Relaxed point defects in HfTe8Cl6 (P-1)

Each is one defect in a periodic cell, named by the atoms that it adds and removes. Nearby atoms may have rearranged, and its site needn't be the most stable one. Unless it was free, the lattice is the bulk crystal's, which may come from another functional.

One interstitial H atom (Cl24HHf4Te32, charge +1), loosely relaxed in r2SCAN+rVV10:
61
Lattice="-6.3516 -8.6492 0.0146 -7.4724 8.6772 -0.0912 2.7191 4.2269 -16.1306" pbc="T T T"
Hf -4.263 4.316 -16.166
Hf -4.751 12.851 -16.206
Cl -1.886 3.044 -15.89
Cl -3.032 6.402 -15.946
Cl -2.952 -2.16 -15.741
Cl -8.918 3.379 -15.705
Te -6.265 -0.766 -14.526
Te -7.033 8.714 -14.139
Cl 1.995 3.956 -13.815
Cl -4.384 4.112 -13.754
Te -3.198 0.95 -13.329
Te -9.377 1.146 -13.304
Te -1.164 5.763 -13.271
Te -7.896 6.154 -13.32
Te -6.73 1.047 -12.528
Te -3.281 -1.607 -12.354
Te -3.695 7.313 -12.403
Te -0.778 1.486 -12.094
Te -6.308 -3.07 -10.809
Te -6.827 5.977 -10.83
Cl -5.517 10.498 -10.489
Cl -4.074 1.873 -9.974
Te -9.208 4.976 -9.769
Te -2.667 -1.11 -9.708
Te -2.431 5.039 -9.65
Te -3.103 7.692 -9.709
Cl -7.435 2.33 -9.617
Cl -0.983 2.263 -8.634
Cl -4.714 -4.11 -8.251
Hf -5.545 2.111 -8.062
Cl -5.227 4.551 -8.116
Hf -6.117 10.766 -8.128
Cl -5.879 -0.328 -8.029
Cl -6.396 8.316 -7.915
Cl -10.124 1.956 -7.52
Te -8.69 -0.789 -6.505
Cl -3.668 1.885 -6.5
Te -8.438 5.28 -6.503
Te -8.033 -3.445 -6.419
Te -1.909 -0.805 -6.436
Cl -7.022 2.344 -6.146
Cl -5.571 -6.284 -5.658
Te -4.292 -1.84 -5.415
Te -4.805 7.349 -5.312
Te -10.296 2.679 -4.036
Te -7.804 5.78 -3.864
Te -7.409 -3.02 -3.743
Te -4.393 3.262 -3.612
Te -3.21 -1.982 -2.938
Te -1.736 3.144 -2.878
Te -9.941 -1.444 -2.843
Te -7.91 3.275 -2.775
Cl -6.506 0.101 -2.407
Cl -7.021 8.919 -2.435
Te -4.102 -4.508 -2.062
Te -4.816 5.068 -1.592
Cl -2.396 0.86 -0.509
Cl -8.412 6.404 -0.489
Cl -9.046 1.21 -0.264
Cl -7.799 -2.197 -0.236
H -3.577 -0.217 -0.096

One interstitial H atom (Cl24HHf4Te32, charge -1), loosely relaxed in r2SCAN+rVV10:
61
Lattice="-6.3516 -8.6492 0.0146 -7.4724 8.6772 -0.0912 2.7191 4.2269 -16.1306" pbc="T T T"
Hf -4.162 4.205 -16.114
Hf 2.559 4.305 -15.966
Cl -2.704 -2.153 -15.754
Cl -9.048 3.295 -15.819
Cl -3.199 6.461 -15.822
Cl -1.973 3.195 -15.676
Te -6.761 8.044 -14.531
Te -6.182 -0.438 -14.435
Cl -4.617 4.124 -13.728
Cl -4.112 -4.481 -13.579
Te -3.265 9.703 -13.608
Te -2.576 1.048 -13.39
Te -7.946 5.832 -13.329
Te -1.029 5.952 -13.296
Te -7.094 1.324 -12.557
Te 0.003 1.143 -12.479
Te -3.678 7.262 -12.431
Te -3.108 -1.407 -12.302
Te -6.761 5.766 -10.874
Te -6.235 -2.791 -10.821
Cl -11.205 1.94 -10.347
Cl -4.422 1.968 -10.254
Te -9.2 5.085 -9.705
Te -2.325 5.089 -9.736
Te -3.104 7.719 -9.742
Te -2.507 -0.956 -9.623
Cl -0.692 2.359 -9.443
Cl -7.682 2.355 -9.271
Cl -4.575 -4.067 -8.302
Hf -12.419 2.15 -8.234
Cl -5.233 4.615 -8.202
Cl -6.412 8.388 -8.172
Hf -5.545 2.157 -8.092
Cl -5.87 -0.257 -8.025
Cl -10.354 2.003 -6.977
Cl -3.395 1.95 -6.956
Te -7.764 -3.374 -6.493
Te -8.807 -0.835 -6.49
Te -2.037 -0.867 -6.358
Te -8.539 5.234 -6.399
Cl 0.172 2.405 -6.098
Cl -6.662 2.403 -5.944
Te -4.937 7.225 -5.438
Te -4.477 -1.965 -5.258
Te -7.178 -2.844 -3.806
Te -3.842 3.126 -3.713
Te -7.965 5.676 -3.742
Te -11.062 3.016 -3.415
Te -7.614 -5.354 -2.783
Te -3.245 -1.625 -2.845
Te -10.454 -1.423 -2.796
Te -8.433 3.228 -2.609
H -11.977 -0.784 -2.464
Cl -6.354 0.16 -2.335
Cl 0.072 0.192 -2.294
Te -4.916 4.649 -1.744
Te -4.317 -3.777 -1.478
Cl -9.067 1.007 -0.396
Cl -7.854 -2.243 -0.275
Cl -2.289 1.18 -0.193
Cl -8.566 6.508 -0.213

One interstitial H atom (Cl24HHf4Te32, atomic moments summing to 0.6 μB), relaxed in r2SCAN+rVV10:
61
Lattice="-6.3516 -8.6492 0.0146 -7.4724 8.6772 -0.0912 2.7191 4.2269 -16.1306" pbc="T T T"
Hf -4.268 4.328 -16.157
Cl -2.569 -2.177 -15.915
Cl -3.293 6.567 -15.854
Cl -8.951 3.147 -15.848
Cl -2.059 3.361 -15.711
Te -6.728 8.039 -14.624
Te -6.294 -0.337 -14.387
Cl -4.759 4.172 -13.784
Cl -4.002 -4.458 -13.719
Te -2.528 1.108 -13.493
Te -3.417 9.706 -13.494
Te -7.979 5.844 -13.434
Te -1.014 5.972 -13.296
Te 0.056 1.148 -12.582
Te -3.087 -1.384 -12.487
Te -7.242 1.352 -12.466
Te -3.777 7.215 -12.4
Te -6.825 5.674 -10.956
Te -6.238 -2.682 -10.817
Cl -4.478 1.827 -10.296
Cl -11.155 1.947 -10.09
Te -2.546 -0.994 -9.783
Te -9.285 5.038 -9.837
Te -3.155 7.683 -9.754
Te -2.264 5.079 -9.69
Cl -0.672 2.355 -9.367
Cl -7.71 2.31 -9.116
Cl -5.114 4.516 -8.283
Hf -5.503 2.077 -8.103
Hf -5.015 -6.494 -7.978
Cl -4.654 -4.043 -8.04
Cl -5.891 -0.341 -7.974
Cl -6.485 8.393 -8.037
Cl -3.362 1.815 -6.956
Cl -10.466 1.97 -6.686
Te -1.804 -0.989 -6.555
Te -8.34 5.123 -6.594
Te -8.822 -0.743 -6.418
Te -7.924 -3.351 -6.323
Cl 0.041 2.396 -5.95
Cl -6.537 2.391 -5.904
Te -4.863 6.932 -5.375
Te -4.274 -1.673 -5.266
H -3.878 -3.371 -4.961
Te -7.805 5.647 -3.918
Te -7.373 -2.871 -3.662
Te -11.15 3.354 -3.663
Te -3.899 2.995 -3.629
Te -10.169 -1.63 -2.852
Te -8.515 3.24 -2.854
Te -3.241 -1.308 -2.717
Te -7.74 -5.352 -2.558
Cl -7.063 8.782 -2.49
Cl -6.546 0.241 -2.407
Te -4.865 4.7 -1.722
Te -4.37 -3.563 -1.583
Cl -9.182 1.094 -0.44
Cl -7.905 -2.165 -0.297
Cl -2.146 1.145 -0.321
Cl -8.527 6.504 -0.324
Hf -6.337 -8.627 0.009

S in place of one Cl atom (Cl23Hf4STe32, charge -1), loosely relaxed in r2SCAN+rVV10:
60
Lattice="-6.3516 -8.6492 0.0146 -7.4724 8.6772 -0.0912 2.7191 4.2269 -16.1306" pbc="T T T"
Hf -4.1 4.212 -16.137
Cl -3.161 6.472 -15.91
Cl -8.907 3.18 -15.824
Cl -1.927 3.195 -15.78
S -2.508 -2.161 -15.695
Te -6.688 8.167 -14.572
Te -6.184 -0.568 -14.499
Cl -3.973 -4.463 -13.735
Cl -4.549 4.124 -13.748
Te -2.573 1.102 -13.457
Te -7.944 5.922 -13.452
Te -3.183 9.689 -13.534
Te -1.027 5.838 -13.357
Te -6.975 1.195 -12.557
Te -0.01 1.233 -12.519
Te -3.682 7.216 -12.452
Te -3.065 -1.393 -12.422
Te -6.764 5.81 -10.963
Te -6.206 -2.936 -10.883
Cl -11.293 1.915 -10.301
Cl -4.39 1.944 -10.281
Te -9.173 5.112 -9.768
Te -3.063 7.669 -9.798
Te -2.514 -0.94 -9.728
Te -2.285 5.036 -9.717
Cl -7.691 2.337 -9.451
Cl -0.761 2.269 -9.326
Cl -5.253 4.605 -8.258
Cl -4.718 -4.076 -8.244
Hf -5.597 2.167 -8.173
Hf -4.987 -6.524 -8.075
Cl -5.912 -0.271 -8.095
Cl -6.375 8.364 -8.058
Cl -10.353 2.044 -6.966
Cl -3.509 2.012 -6.918
Te -8.766 -0.741 -6.464
Te -1.957 -0.721 -6.509
Te -7.937 -3.362 -6.357
Te -8.505 5.363 -6.428
Cl -6.856 2.393 -6.111
Cl 0.174 2.38 -5.986
Te -4.342 -1.588 -5.385
Te -4.846 7.159 -5.349
Te -7.381 -3.009 -3.67
Te -4.333 3.168 -3.669
Te -8.209 5.819 -3.685
Te -10.948 2.712 -3.52
Te -3.26 -1.639 -2.913
Te -10.042 -1.505 -2.861
Te -8.408 3.234 -2.689
Te -1.712 3.166 -2.745
Cl -6.993 8.85 -2.468
Cl -6.426 0.065 -2.4
Te -4.923 4.961 -1.692
Te -4.835 -4.794 -1.336
Cl -9.017 1.001 -0.354
Cl -2.153 1.055 -0.365
Cl -7.793 -2.275 -0.251
Cl -8.483 6.456 -0.337
Hf -13.809 0.031 -0.101

S in place of one Cl atom (Cl23Hf4STe32, charge +1), loosely relaxed in r2SCAN+rVV10:
60
Lattice="-6.3516 -8.6492 0.0146 -7.4724 8.6772 -0.0912 2.7191 4.2269 -16.1306" pbc="T T T"
Cl -1.991 3.281 -15.95
S -2.504 -2.103 -15.891
Cl -8.911 3.095 -15.942
Cl -3.233 6.538 -15.902
Te -6.598 8.017 -14.516
Te -6.231 -0.282 -14.346
Cl -3.85 -4.401 -13.799
Cl -4.601 4.11 -13.828
Te -3.371 9.68 -13.459
Te -2.379 1.201 -13.426
Te -7.968 5.855 -13.394
Te -0.953 5.975 -13.341
Te -3.035 -1.288 -12.475
Te 0.188 1.159 -12.495
Te -7.212 1.369 -12.415
Te -3.677 7.169 -12.402
Te -6.791 5.663 -10.923
Te -6.182 -2.815 -10.847
Cl -4.564 1.924 -10.282
Cl -11.128 1.943 -10.129
Te -9.285 5.13 -9.753
Te -3.047 7.668 -9.758
Te -2.573 -0.911 -9.724
Te -2.23 5.053 -9.687
Cl -0.698 2.272 -9.4
Cl -7.783 2.373 -9.057
Cl -5.22 4.628 -8.268
Cl -4.736 -4.089 -8.131
Hf 1.33 2.119 -8.074
Hf -5.562 2.193 -8.079
Cl -6.39 8.364 -8.064
Cl -5.904 -0.241 -7.95
Cl -3.369 2.009 -7.034
Cl -10.448 2.017 -6.729
Te -8.61 5.277 -6.618
Te -1.951 -0.78 -6.53
Te -8.773 -0.742 -6.423
Te -7.897 -3.342 -6.319
Cl 0.049 2.33 -5.984
Cl -6.557 2.494 -5.83
Te -4.837 7.005 -5.41
Te -4.373 -1.461 -5.318
Te -11.361 2.747 -3.943
Te -3.928 2.941 -3.764
Te -8.25 5.722 -3.827
Te -7.393 -2.895 -3.629
Te -10.172 -1.668 -2.888
Te -3.199 -1.675 -2.892
Te -8.863 3.165 -2.861
Te -7.826 -5.39 -2.581
Cl -6.603 0.291 -2.493
Cl -7.022 8.738 -2.544
Te -4.965 4.621 -1.905
Te -4.053 -4.924 -1.227
Cl -7.889 -2.187 -0.36
Cl -9.132 1.068 -0.384
Cl -8.513 6.391 -0.365
Cl -2.07 1.083 -0.342
Hf -7.446 8.559 -0.188
Hf -6.888 0.054 -0.085

S in place of one Cl atom (Cl23Hf4STe32, atomic moments summing to 0.6 μB), relaxed in r2SCAN+rVV10:
60
Lattice="-6.3516 -8.6492 0.0146 -7.4724 8.6772 -0.0912 2.7191 4.2269 -16.1306" pbc="T T T"
Cl -8.944 3.012 -15.964
Cl -1.985 3.283 -15.854
Cl -3.251 6.525 -15.886
S -2.523 -2.214 -15.731
Te -6.621 7.966 -14.563
Te -6.283 -0.289 -14.36
Cl -3.868 -4.482 -13.778
Cl -4.612 4.099 -13.784
Te -2.394 1.133 -13.461
Te -3.429 9.656 -13.475
Te -7.993 5.809 -13.44
Te -0.991 5.976 -13.336
Te -3.024 -1.347 -12.452
Te 0.188 1.115 -12.544
Te -7.268 1.374 -12.423
Te -3.742 7.168 -12.371
Te -6.801 5.637 -10.959
Te -6.18 -2.8 -10.863
Cl -4.587 1.961 -10.371
Cl -11.103 1.952 -10.147
Te -9.263 5.132 -9.756
Te -2.494 -0.894 -9.735
Te -2.216 5.058 -9.67
Te -3.061 7.674 -9.747
Cl -0.643 2.294 -9.45
Cl -7.779 2.373 -9.095
Cl -5.228 4.647 -8.293
Cl -4.709 -4.06 -8.172
Hf -4.98 -6.507 -8.051
Hf -5.548 2.208 -8.14
Cl -6.365 8.383 -8.07
Cl -5.869 -0.231 -8.029
Cl -3.335 2.054 -7.151
Cl -10.427 2.038 -6.748
Te -1.923 -0.715 -6.536
Te -8.6 5.329 -6.534
Te -8.738 -0.705 -6.431
Te -7.848 -3.311 -6.32
Cl 0.041 2.376 -6.032
Cl -6.52 2.464 -5.906
Te -4.35 -1.402 -5.381
Te -4.815 7.048 -5.404
Te -3.923 2.943 -3.774
Te -8.275 5.751 -3.762
Te -11.27 2.792 -3.709
Te -7.346 -2.915 -3.626
Te -10.133 -1.659 -2.884
Te -3.227 -1.628 -2.926
Te -8.711 3.153 -2.849
Te -7.793 -5.414 -2.595
Cl -7.013 8.749 -2.523
Cl -6.54 0.223 -2.44
Te -4.954 4.641 -1.913
Te -4.495 -4.813 -1.147
Cl -9.134 1.015 -0.364
Cl -2.098 1.067 -0.351
Cl -7.86 -2.219 -0.325
Cl -8.565 6.386 -0.348
Hf -7.469 8.553 -0.177
Hf -6.89 0.035 -0.04
